Relaxed structures: amorphous SiO2/HfO2 with an oxide layer of 75% Th and 25% Ta

Each slab has the added oxide between SiO2 below and HfO2 above. Learned potentials melted, quenched and relaxed it. DFT then relaxed only its middle, for up to 12 steps.

A slab (Hf24O113Si24Ta2Th6), relaxed in r2SCAN:
169
Lattice="10.5 0 0 0 10.5 0 0 0 30" pbc="T T F"
O 1.498 8.148 5.352
O 4.139 8.991 5.482
O 9.318 9.075 5.454
O 6.758 9.815 5.721
O 3.448 6.298 5.772
Si 2.994 7.885 5.955
Si 0.307 8.926 6.143
O 0.81 10.486 6.246
Si 5.265 9.789 6.408
Si 8.231 9.89 6.38
O 5.073 0.924 6.582
O 8.931 0.849 6.772
O 4.364 3.748 6.813
O 0.397 2.699 7.024
Si 3.603 5.219 7.033
Si 0.012 1.104 7.135
Si 4.455 2.186 7.419
O 2.082 4.79 7.463
O 2.952 1.601 7.618
O 2.825 8.132 7.563
O 10.45 8.149 7.561
O 5.263 8.869 7.785
O 8.076 9.159 7.813
Si 1.056 3.74 8.133
O 4.382 6.175 8.141
O 8.307 6.559 8.232
Si 4.171 7.804 8.421
Si 9.045 8.014 8.391
O 0.596 0.721 8.633
O 5.297 2.321 8.818
O 6.665 4.502 8.933
O 10.365 4.466 8.94
Si 2.056 1.378 8.951
O 1.794 2.936 9.343
Si 7.49 5.81 9.419
Si 6.123 3.25 9.876
O 9.309 8.278 9.938
O 3.824 8.048 9.95
O 2.814 0.688 10.181
O 6.518 6.876 10.181
Si 10.093 4.878 10.478
O 8.554 5.33 10.549
O 7.175 2.245 10.62
O 7.623 10.228 10.622
O 0.548 6.093 11.004
O 5.34 3.892 11.155
Si 8.653 9.112 11.15
O 5.179 0.677 11.286
Si 6.807 0.871 11.458
O 10.301 3.661 11.529
Si 3.731 8.066 11.531
Si 3.62 0.515 11.569
Si 6.56 7.174 11.801
O 9.922 9.715 11.94
O 7.862 8.062 12.111
O 3.255 9.504 12.074
O 2.741 6.976 12.19
O 5.177 7.927 12.194
Si 1.224 6.455 12.435
O 6.522 5.796 12.586
Si 5.633 4.433 12.683
O 3.011 1.437 12.763
O 7.179 0.714 13
Si 0.183 3.749 13.09
O 1.285 5.003 13.243
O 0.437 7.638 13.225
O 4.221 4.632 13.385
Si 10.448 9.217 13.391
O 0.65 2.264 13.598
O 6.655 3.592 13.64
O 1.261 10.152 13.749
Si 1.84 1.171 13.846
O 9.545 4.147 14.112
O 9.307 9.424 14.463
O 6.335 8.424 14.688
O 4.565 0.263 15.056
Ta 7.796 3.983 15.138
Th 4.013 8.539 15.077
Th 7.307 10.361 15.082
O 8.254 2.114 15.298
O 8.259 5.892 15.316
O 2.133 1.473 15.416
Th 3.278 4.791 15.397
O 1.887 6.711 15.555
O 4.617 6.548 15.812
O 4.238 2.859 16.159
Th 10.277 1.974 16.355
O 6.379 4.354 16.393
Th 10.442 6.263 16.429
O 1.46 4.126 16.629
O 2.741 9.646 16.61
Ta 3.768 0.905 16.667
Th 6.72 6.903 16.662
O 9.105 0.179 16.789
O 9.21 3.992 16.765
O 5.526 9.015 16.834
O 8.732 7.937 17.064
O 5.566 1.151 17.412
Hf 5.434 3.171 17.899
O 3.175 2.293 18.232
O 0.605 7.888 18.205
O 3.782 4.939 18.441
Hf 9.264 9.359 18.419
O 0.168 2.646 18.496
O 7.407 2.717 18.481
O 7.631 5.471 18.481
O 3.716 0.075 18.587
O 0.216 5.299 18.598
O 0.501 10.487 18.595
Hf 1.956 3.927 18.73
Hf 5.547 9.507 18.739
O 7.435 10.301 18.777
Hf 8.967 3.97 18.905
O 3.974 8.033 18.94
Hf 2.15 9.145 18.866
O 6.524 7.791 18.965
O 5.36 2.553 19.901
Hf 3.748 6.365 20.028
O 9.097 7.826 19.972
Hf 7.318 1.372 20.079
Hf 3.656 1.463 20.124
Hf 7.43 6.542 20.148
Hf 0.295 6.719 20.083
Hf 0.263 1.337 20.159
O 1.974 2.601 20.362
O 9.025 2.55 20.401
O 2.042 5.232 20.447
O 1.985 7.769 20.366
O 9.145 0.047 20.54
O 5.51 0.067 20.583
O 9.095 5.271 20.607
O 5.556 5.655 20.582
O 2.074 10.485 20.569
O 0.305 1.219 22.234
O 3.79 1.211 22.228
O 7.31 1.213 22.233
O 0.307 6.468 22.228
O 3.807 6.464 22.232
O 7.288 6.467 22.233
O 0.301 3.945 22.431
O 3.799 3.935 22.415
O 7.295 3.941 22.421
O 0.305 9.191 22.421
O 3.803 9.187 22.423
O 7.307 9.191 22.431
Hf 2.053 5.058 22.712
Hf 5.545 5.06 22.716
Hf 9.048 5.056 22.714
Hf 2.054 10.309 22.714
Hf 5.553 10.302 22.712
Hf 9.057 10.31 22.72
Hf 0.301 2.472 23.817
Hf 3.797 2.471 23.809
Hf 7.298 2.474 23.811
Hf 0.305 7.724 23.811
Hf 3.802 7.721 23.816
Hf 7.302 7.72 23.817
O 2.049 1.18 24.189
O 5.548 1.18 24.176
O 9.055 1.182 24.191
O 2.055 3.623 24.24
O 5.545 3.621 24.24
O 9.043 3.621 24.239
O 2.055 6.431 24.183
O 5.548 6.428 24.194
O 9.05 6.431 24.18
O 2.052 8.873 24.241
O 5.552 8.87 24.243
O 9.057 8.871 24.243

A slab (Hf24O113Si24Ta2Th6), relaxed in r2SCAN:
169
Lattice="10.5 0 0 0 10.5 0 0 0 30" pbc="T T F"
O 9.98 6.447 5.287
O 8.835 9.25 5.307
O 1.002 4.284 5.633
O 8.344 1.584 5.714
Si 9.176 7.733 5.925
O 8.813 4.104 6.028
O 4.013 0.08 6.088
O 3.7 4.014 6.05
Si 10.143 5.045 6.127
O 7.734 7.048 6.117
O 5.351 8.254 6.081
Si 8.335 0.041 6.236
O 2.123 1.965 6.153
O 6.27 3.27 6.298
Si 7.845 2.907 6.549
Si 2.203 3.553 6.458
O 1.362 9.98 6.512
O 6.756 10.362 6.575
Si 2.582 0.539 6.741
O 5.545 5.747 6.668
Si 5.262 9.753 6.704
Si 6.294 7.138 6.798
Si 5.084 4.227 6.866
O 10.095 8.07 7.222
O 9.394 0.018 7.491
Si 0.196 9.522 7.577
O 10.331 5.324 7.729
O 1.98 3.914 8.046
O 7.871 2.614 8.164
O 2.798 0.661 8.34
O 6.611 7.559 8.345
O 4.989 9.603 8.291
O 4.756 4.007 8.436
Si 0.583 4.335 8.776
O 10.26 2.956 8.949
O 0.914 9.46 9.026
Si 5.871 8.634 9.305
Si 8.807 2.448 9.473
Si 2.15 10.403 9.614
Si 4.631 4.03 10.005
O 7.047 9.478 10.021
O 8.851 0.933 10.057
O 0.839 5.077 10.174
O 4.302 2.493 10.393
O 4.995 7.82 10.412
O 3.138 9.417 10.354
O 6.006 4.709 10.506
O 3.419 4.87 10.619
O 8.26 3.365 10.678
O 2.077 1.063 10.789
Si 8.023 10.36 10.946
O 2.335 7.104 11.034
Si 2.061 5.532 11.125
Si 3.583 8.134 11.191
Si 3.373 1.766 11.495
Si 7.116 4.132 11.526
O 8.99 9.422 11.846
O 7.091 0.634 12.009
O 4.535 0.89 12.289
O 6.162 3.099 12.377
O 7.779 5.263 12.439
O 2.828 2.794 12.601
Si 6.006 1.559 12.727
O 1.674 5.126 12.668
O 3.784 8.361 12.762
O 0.23 3.058 13.089
Si 1.706 3.633 13.399
Si 9.618 9.566 13.358
O 0.293 8.464 13.538
O 9.957 0.654 13.56
Si 9.727 2.194 14.02
O 8.245 2.866 13.97
O 6.059 1.231 14.311
Th 4.977 9.495 14.323
O 6.171 7.136 14.395
O 3.33 5.638 14.514
Th 8.21 5.705 14.52
O 8.486 9.294 14.536
O 3.263 0.315 14.873
O 10.458 5.467 14.947
Th 1.592 7.129 14.88
O 1.995 3.397 14.996
O 6.212 4.543 15.107
Ta 4.962 6.008 15.273
O 9.988 2.394 15.608
O 3.77 7.906 15.66
Th 7.154 2.459 15.998
Hf 3.075 1.781 16.087
O 0.161 8.844 16.253
O 5.905 9.483 16.321
Hf 0.339 3.99 16.54
O 8.31 7.345 16.48
Ta 8.906 9.171 16.469
O 8.541 4.475 16.628
O 4.934 2.17 16.794
O 8.188 0.593 16.922
O 1.599 5.754 16.943
O 5.186 6.139 17.125
O 1.46 2.348 17.296
O 3.21 0.443 17.654
Th 4.806 8.293 17.734
Th 8.263 6.063 18.418
O 8.998 9.359 18.483
O 10.441 4.476 18.587
O 6.773 2.352 18.729
Hf 4.803 1.317 18.81
O 2.794 7.777 18.793
Hf 1.406 6.272 18.858
O 10.155 7.166 18.94
O 6.664 7.566 18.874
Hf 1.707 1.229 19.039
O 3.303 2.705 18.986
Hf 8.228 0.733 19.064
O 10.032 1.731 19.052
O 6.171 10.274 19.194
O 1.024 9.96 19.873
O 3.47 0.205 20.014
O 8.306 4.62 20.165
O 5.154 4.781 20.242
Hf 10.032 3.322 20.289
O 1.948 5.037 20.263
Hf 9.974 8.706 20.34
Hf 6.648 3.489 20.482
Hf 6.741 8.744 20.493
Hf 2.844 8.896 20.508
Hf 3.442 3.842 20.554
O 8.386 10.054 20.733
O 1.366 2.364 20.815
O 4.781 8.129 20.785
O 5.01 2.209 20.883
O 8.336 2.199 20.906
O 8.332 7.46 20.916
O 1.258 7.605 20.956
O 3.096 3.439 22.56
O 6.601 3.444 22.562
O 10.098 3.441 22.556
O 3.111 8.693 22.567
O 6.607 8.695 22.572
O 10.102 8.69 22.569
O 3.102 0.917 22.757
O 6.603 0.92 22.764
O 10.102 0.916 22.751
O 3.102 6.17 22.755
O 6.602 6.171 22.762
O 10.102 6.169 22.755
Hf 1.351 2.035 23.041
Hf 4.851 2.035 23.048
Hf 8.354 2.035 23.045
Hf 1.353 7.286 23.05
Hf 4.854 7.287 23.054
Hf 8.354 7.289 23.055
Hf 3.099 4.7 24.141
Hf 6.601 4.7 24.146
Hf 10.1 4.699 24.14
Hf 3.104 9.951 24.149
Hf 10.104 9.953 24.147
Hf 6.604 9.953 24.153
O 1.349 3.41 24.51
O 4.849 3.41 24.515
O 8.351 3.411 24.514
O 1.356 8.661 24.519
O 4.854 8.663 24.523
O 8.354 8.662 24.527
O 1.35 0.603 24.573
O 4.851 0.603 24.577
O 8.357 0.604 24.574
O 1.351 5.849 24.57
O 4.848 5.849 24.577
O 8.353 5.85 24.575

A slab (Hf24O113Si24Ta2Th6), relaxed in r2SCAN:
169
Lattice="10.5 0 0 0 10.5 0 0 0 30" pbc="T T F"
O 6.786 10.088 5.349
O 4.285 0.281 5.542
O 1.712 0.873 5.477
O 9.535 0.22 5.554
O 4.627 8.132 5.608
O 7.779 2.079 5.908
O 3.583 2.873 5.901
O 4.343 5.45 5.856
O 2.183 6.984 5.924
Si 5.308 9.598 5.96
Si 8.001 0.454 6.087
Si 3.167 1.306 6.11
O 9.868 6.897 6.233
Si 0.483 0.132 6.289
Si 3.774 6.914 6.32
O 8.024 4.979 6.5
O 0.832 9.074 6.562
Si 4.42 4.039 6.684
Si 0.841 7.464 6.712
Si 7.532 3.424 6.832
O 5.934 3.531 6.89
Si 8.569 6.41 7.123
O 7.524 7.674 7.365
O 5.565 9.463 7.557
O 7.997 10.326 7.616
O 0.487 0.898 7.736
O 3.092 1.121 7.715
O 3.866 6.94 7.964
Si 7.041 9.083 8.118
O 8.294 2.97 8.184
O 3.903 4.361 8.198
O 1.005 6.893 8.235
O 9.058 6.115 8.633
Si 1.804 0.98 8.68
Si 3.947 5.738 9.071
Si 10.467 6.375 9.378
O 2.058 10.116 9.523
O 1.672 2.185 9.72
O 6.902 8.992 9.704
Si 8.201 2.721 9.788
O 5.282 5.847 10.025
O 9.47 1.772 10.087
O 2.761 5.799 10.117
O 6.881 1.855 10.248
O 0.418 5.017 10.153
O 10.349 7.612 10.416
O 4.316 9.241 10.612
O 8.247 3.97 10.851
Si 2.881 9.9 10.904
Si 5.893 9.047 10.975
Si 1.746 5.064 11.126
Si 1.885 2.122 11.322
O 10.043 10.03 11.254
Si 9.711 1.077 11.521
Si 0.287 8.645 11.543
O 2.944 0.892 11.622
Si 5.463 6.191 11.624
O 2.353 3.624 11.662
O 1.911 8.844 11.705
Si 6.807 1.314 11.795
O 6.136 7.668 11.758
O 6.287 10.295 11.894
O 0.527 1.786 12.156
Si 8.03 4.645 12.326
O 8.348 1.25 12.38
O 6.461 5.148 12.392
O 1.423 5.963 12.385
O 8.9 6.028 12.386
O 4.122 6.177 12.476
O 5.856 2.248 12.675
O 10.367 8.179 13.038
Si 9.464 6.939 13.591
O 8.326 3.811 13.67
O 3.699 9.086 13.713
Th 2.645 7.042 13.856
Hf 4.771 2.927 14.188
O 8.284 7.579 14.505
O 10.474 6.114 14.559
O 3.286 4.119 14.664
O 4.231 1.277 15.085
O 6.161 9.427 15.239
Ta 4.372 9.881 15.226
O 9.282 0.975 15.346
O 4.476 6.508 15.309
O 6.075 3.726 15.391
Th 6.651 6.322 15.612
Th 8.274 2.822 15.772
O 1.923 6.714 16.182
Th 8.335 9.685 16.169
O 8.72 5.153 16.401
Ta 10.479 6.032 16.496
O 3.268 9.143 16.503
Th 3.484 4.975 16.693
O 10.185 7.973 16.749
O 7.15 1.142 16.881
O 1.097 4.507 16.979
O 7.115 7.921 17.076
O 5.671 5.504 17.541
Th 1.571 8.386 18.159
O 0.269 10.269 18.509
O 8.037 3.044 18.624
O 0.091 6.193 18.555
O 5.496 2.888 18.718
O 2.756 3.006 18.738
O 2.809 6.161 18.664
O 8.163 9.868 18.653
O 5.618 9.945 18.777
Hf 6.678 1.209 18.916
O 0.196 2.856 18.853
O 2.825 10.212 18.856
Hf 6.865 8.278 19.028
Hf 1.278 4.561 19.148
Hf 6.706 4.585 19.062
O 7.79 6.381 19.065
Hf 1.444 1.266 19.24
O 5.197 7.892 20.101
O 10.487 8.197 20.145
Hf 4.115 2.921 20.287
Hf 9.258 2.908 20.321
O 5.146 4.818 20.336
Hf 9.358 6.493 20.304
Hf 4.162 9.897 20.269
Hf 9.458 9.934 20.251
Hf 3.85 6.434 20.388
O 5.199 1.181 20.5
O 7.943 1.199 20.616
O 10.387 4.707 20.597
O 0.014 1.147 20.683
O 2.751 8.188 20.711
O 2.706 1.302 20.819
O 7.875 4.518 20.8
O 2.614 4.662 20.793
O 8 8.292 20.771
O 3.846 2.939 22.431
O 9.097 2.935 22.427
O 3.846 6.438 22.43
O 9.095 6.434 22.428
O 3.846 9.936 22.43
O 9.095 9.934 22.428
O 1.318 2.935 22.627
O 6.568 2.935 22.625
O 1.318 6.437 22.625
O 6.567 6.435 22.623
O 1.318 9.937 22.626
O 6.567 9.935 22.623
Hf 2.43 1.187 22.914
Hf 7.68 1.185 22.91
Hf 2.431 4.688 22.914
Hf 7.681 4.685 22.91
Hf 2.432 8.187 22.913
Hf 7.68 8.186 22.911
Hf 5.095 2.935 24.015
Hf 10.343 2.935 24.014
Hf 5.094 6.434 24.014
Hf 10.343 6.434 24.014
Hf 5.094 9.934 24.015
Hf 10.344 9.934 24.015
O 0.989 1.185 24.438
O 3.797 1.188 24.388
O 6.239 1.185 24.436
O 9.046 1.188 24.386
O 0.987 4.685 24.436
O 3.797 4.692 24.39
O 6.239 4.684 24.436
O 9.047 4.687 24.387
O 0.989 8.185 24.438
O 3.797 8.188 24.389
O 6.24 8.184 24.434
O 9.046 8.186 24.386

A slab (Hf24O113Si24Ta2Th6), relaxed in r2SCAN:
169
Lattice="10.5 0 0 0 10.5 0 0 0 29" pbc="T T F"
O 10.209 9.089 5.021
O 7.659 10.104 5.012
O 9.969 1.146 5.109
O 5.818 1.536 5.126
O 5.078 9.391 5.086
O 4.571 6.675 5.202
O 2.568 8.235 5.221
O 1.618 2.688 5.372
Si 9.177 10.267 5.542
Si 6.171 0 5.587
O 4.926 4.071 5.573
O 2.42 5.132 5.613
Si 4.148 8.184 5.676
Si 1.2 8.951 5.735
O 1.77 10.483 5.747
O 7.561 3.459 5.761
Si 0.911 1.338 5.878
Si 6.017 2.934 5.965
Si 4.015 5.354 5.99
Si 1.333 4.062 6.206
O 10.188 4.301 6.213
Si 8.727 3.839 6.85
O 0.701 8.116 7.04
O 6.209 0.022 7.217
O 9.097 10.41 7.182
O 4.386 8.223 7.298
O 0.667 1.459 7.477
O 5.759 2.565 7.536
O 4.184 5.686 7.599
O 1.819 3.884 7.728
O 8.077 5.046 7.711
O 8.884 2.545 7.823
Si 9.695 1.157 8.068
Si 5.887 1.155 8.327
Si 4.749 7.035 8.359
O 6.361 6.863 8.569
Si 0.97 7.788 8.574
O 1.567 6.275 8.734
Si 7.409 5.731 9
O 4.521 0.644 9.056
Si 1.55 4.699 9.111
O 2.099 8.744 9.222
O 10.131 8.11 9.33
O 9.67 0.817 9.62
O 6.884 1.447 9.589
O 0.085 4.543 9.837
O 4.148 7.255 9.822
O 6.87 4.561 9.983
O 8.353 6.508 10.024
O 2.553 4.101 10.272
Si 9.085 7.84 10.508
Si 3.007 8.216 10.456
Si 4.03 0.504 10.598
O 8.262 9.241 10.56
O 2.773 1.489 10.763
Si 9.119 0.071 10.942
O 3.67 9.524 11.093
Si 6.66 1.585 11.201
Si 2.328 2.897 11.394
Si 10.468 4.297 11.446
Si 7.317 4.433 11.543
O 2.16 7.411 11.543
O 5.277 0.874 11.578
O 0.698 2.85 11.703
O 8.042 0.997 11.82
O 8.911 4.197 11.834
O 6.532 3.036 11.916
O 9.691 7.49 11.924
O 10.283 10.411 12
O 0.758 5.353 12.411
O 6.729 5.468 12.592
O 3.075 3.123 12.792
Si 1.966 6.44 12.833
O 3.359 5.791 13.236
O 7.306 8.119 13.577
Th 9.971 0.967 13.934
Th 5.119 4.62 13.947
O 1.827 0.523 13.951
Th 9.465 7.176 14.034
O 1.3 7.258 14.074
O 4.71 2.367 14.518
Hf 2.691 2.183 14.63
O 10.142 9.256 14.561
O 0.786 2.937 14.708
O 5.577 6.436 15.228
Ta 6.478 8.059 15.171
O 6.845 3.666 15.291
O 9.66 5.138 15.439
O 8.149 0.909 15.46
O 5.581 9.671 15.476
Th 1.706 9.38 15.555
Th 5.951 1.369 15.991
O 8.141 7.718 16.031
O 2.854 3.941 16.08
O 0.232 0.717 16.173
O 3.199 0.931 16.249
Hf 0.656 4.151 16.268
O 3.015 7.781 16.321
Th 7.898 4.444 17.011
Hf 9.098 0.662 17.289
O 9.839 3.083 17.374
O 5.104 3.602 17.523
O 9.995 9.226 17.631
O 1.66 5.582 17.747
O 7.327 2.185 17.778
O 6.893 6.381 17.848
O 1.77 2.657 17.911
O 9.52 6.077 17.908
O 7.475 9.706 17.918
Ta 3.267 4.059 18.041
O 2.15 9.546 18.062
Hf 3.036 7.478 18.203
Hf 8.522 7.811 18.151
Hf 2.993 0.946 18.259
O 4.981 0.558 18.356
O 4.032 5.715 18.765
O 4.747 8.148 19.001
O 9.905 0.862 19.191
Hf 5.92 2.533 19.32
O 3.85 2.621 19.297
Hf 0.524 9.515 19.416
Hf 6.123 9.68 19.369
Hf 0.348 2.7 19.472
Hf 0.329 5.921 19.465
Hf 5.841 6.269 19.466
O 9.827 7.842 19.744
O 9.747 4.275 19.806
O 6.686 4.37 19.775
O 1.816 7.702 19.84
O 1.819 0.789 19.944
O 1.853 4.301 19.899
O 7.15 7.874 19.912
O 6.936 0.894 20.039
O 0.614 2.581 21.573
O 5.864 2.583 21.577
O 0.619 6.084 21.576
O 5.867 6.082 21.576
O 0.617 9.586 21.576
O 5.867 9.584 21.577
O 3.142 2.583 21.775
O 8.393 2.582 21.772
O 3.146 6.081 21.774
O 8.395 6.082 21.77
O 3.145 9.583 21.773
O 8.394 9.583 21.78
Hf 2.031 0.831 22.058
Hf 7.282 0.832 22.062
Hf 2.032 4.332 22.06
Hf 7.281 4.332 22.059
Hf 2.034 7.832 22.059
Hf 7.283 7.832 22.061
Hf 4.617 2.582 23.164
Hf 9.869 2.581 23.16
Hf 4.62 6.081 23.163
Hf 9.868 6.081 23.161
Hf 4.619 9.582 23.162
Hf 9.871 9.581 23.164
O 0.667 0.833 23.533
O 5.915 0.834 23.535
O 0.664 4.332 23.53
O 5.915 4.331 23.533
O 0.666 7.833 23.532
O 5.916 7.83 23.534
O 3.474 0.833 23.586
O 8.725 0.834 23.588
O 3.473 4.333 23.588
O 8.723 4.332 23.584
O 3.475 7.833 23.585
O 8.725 7.829 23.587

A slab (Hf24O113Si24Ta2Th6), relaxed in r2SCAN:
169
Lattice="10.5 0 0 0 10.5 0 0 0 30" pbc="T T F"
O 7.376 3.233 5.143
O 6.539 0.26 5.552
Si 7.037 1.801 5.929
O 9.09 5.178 6.044
O 6.461 5.6 6.098
Si 7.638 4.477 6.184
O 8.537 1.467 6.456
O 10.352 9.984 6.513
O 4.227 7.091 6.557
O 6.605 8.215 6.616
O 0.634 2.072 6.737
O 5.668 2.308 6.668
O 10.481 7.232 6.772
Si 6.073 9.755 6.768
Si 5.798 6.813 6.927
O 4.453 9.65 6.905
Si 9.944 0.983 7.043
O 2.06 8.692 7.038
O 3.15 3.108 7.134
O 0.946 4.693 7.145
Si 10.15 5.696 7.169
Si 0.469 8.68 7.289
Si 3.575 8.362 7.375
Si 1.544 3.213 7.474
O 7.687 3.846 7.682
Si 4.573 2.698 7.794
O 6.627 10.364 8.184
O 5.784 6.479 8.534
O 9.738 0.863 8.644
O 5.279 3.87 8.709
O 9.519 5.755 8.662
O 4.537 1.378 8.75
O 0.088 8.867 8.871
O 3.736 7.984 8.964
O 1.504 2.949 9.062
Si 6.876 3.673 9.067
Si 5.978 0.838 9.316
O 6.97 2.103 9.546
Si 0.076 10.306 9.621
Si 4.989 7.257 9.705
O 1.664 10.489 9.868
O 7.578 4.644 10.145
Si 9.145 5.206 10.145
O 6.127 8.21 10.383
O 10.082 3.946 10.535
Si 0.994 3.162 10.591
O 5.552 0.207 10.733
O 4.318 6.434 10.903
O 9.705 10.158 10.973
O 2.146 4.081 11.283
O 9.14 6.23 11.382
O 0.977 1.828 11.461
Si 6.072 9.367 11.506
O 4.836 4.007 11.647
Th 2.753 0.423 11.706
Si 4.684 5.54 12.194
O 7.49 9.637 12.202
Si 3.324 3.703 12.325
Si 8.916 10.432 12.331
O 4.873 9.102 12.541
O 8.662 1.52 12.594
O 3.317 2.224 12.885
O 5.809 6.276 13.063
O 3.446 5.114 13.218
O 1.765 9.685 13.18
Th 8.066 5.847 13.298
O 9.688 9.819 13.625
O 7.559 3.688 13.851
Si 8.32 2.271 13.991
Si 0.673 9.929 14.33
O 7.46 7.72 14.429
Th 5.149 8.219 14.582
O 7.428 1.184 14.823
O 9.619 2.706 14.89
O 0.957 0.866 15.005
O 4.437 10.421 15.007
O 3.091 7.605 15.148
O 8.839 5.668 15.406
O 0.674 8.794 15.51
O 1.672 3.364 15.642
Si 0.497 2.258 15.697
Si 7.425 0.308 16.195
O 5.553 4.135 16.28
O 6.388 9.483 16.285
Th 8.75 7.892 16.362
O 8.844 10.171 16.483
Ta 2.025 7.877 16.707
Ta 4.6 0.133 16.817
Th 7.619 4.328 16.764
Th 3.422 4.027 16.873
O 6.548 1.268 17.198
O 3.617 1.663 17.163
O 10.495 2.06 17.219
O 7.016 6.511 17.195
O 0.245 6.988 17.21
O 3.323 9.29 17.157
O 3.038 6.345 17.34
O 8.273 2.9 18.742
O 2.276 3.276 18.747
O 8.593 8.04 18.83
O 1.727 8.197 18.819
O 8.673 5.459 18.917
O 4.995 0.171 18.97
O 5.046 5.423 19.042
O 5.097 7.953 19.027
O 8.53 0.341 19.131
O 1.552 0.545 19.128
Hf 10.202 1.492 19.07
O 5.093 2.754 19.06
Hf 6.789 6.81 19.248
O 1.577 5.695 19.321
Hf 10.376 6.782 19.291
Hf 3.347 1.618 19.406
Hf 6.78 1.555 19.358
Hf 3.398 6.787 19.41
O 10.403 3.02 20.351
Hf 8.59 4.154 20.497
Hf 8.616 9.383 20.538
Hf 1.596 9.492 20.514
Hf 5.11 4.106 20.601
Hf 1.653 4.156 20.559
Hf 5.085 9.337 20.566
O 6.892 8.255 20.741
O 10.388 8.257 20.674
O 3.302 8.257 20.828
O 6.882 2.975 20.852
O 6.88 5.518 20.914
O 3.359 0.254 20.995
O 6.749 0.261 20.979
O 10.318 0.254 20.98
O 3.342 2.941 20.963
O 3.409 5.493 21.029
O 10.237 5.488 21.013
O 1.592 4.356 22.672
O 5.086 4.357 22.671
O 8.589 4.362 22.666
O 1.586 9.608 22.669
O 5.095 9.609 22.667
O 8.585 9.61 22.669
O 1.588 1.632 22.869
O 5.091 1.633 22.863
O 8.589 1.638 22.854
O 1.591 6.882 22.864
O 5.089 6.884 22.86
O 8.588 6.885 22.862
Hf 3.338 0.52 23.152
Hf 6.841 0.517 23.151
Hf 10.336 0.52 23.153
Hf 3.34 5.768 23.157
Hf 6.838 5.769 23.152
Hf 10.338 5.771 23.152
Hf 8.589 3.104 24.248
Hf 1.589 3.106 24.256
Hf 5.091 3.102 24.254
Hf 1.589 8.354 24.252
Hf 5.09 8.354 24.252
Hf 8.588 8.354 24.253
O 3.338 4.396 24.63
O 6.837 4.394 24.622
O 10.337 4.397 24.623
O 3.339 9.647 24.621
O 6.838 9.646 24.627
O 10.334 9.647 24.624
O 3.34 1.955 24.68
O 6.843 1.953 24.677
O 10.334 1.956 24.679
O 3.341 7.206 24.68
O 6.837 7.203 24.679
O 10.339 7.206 24.678
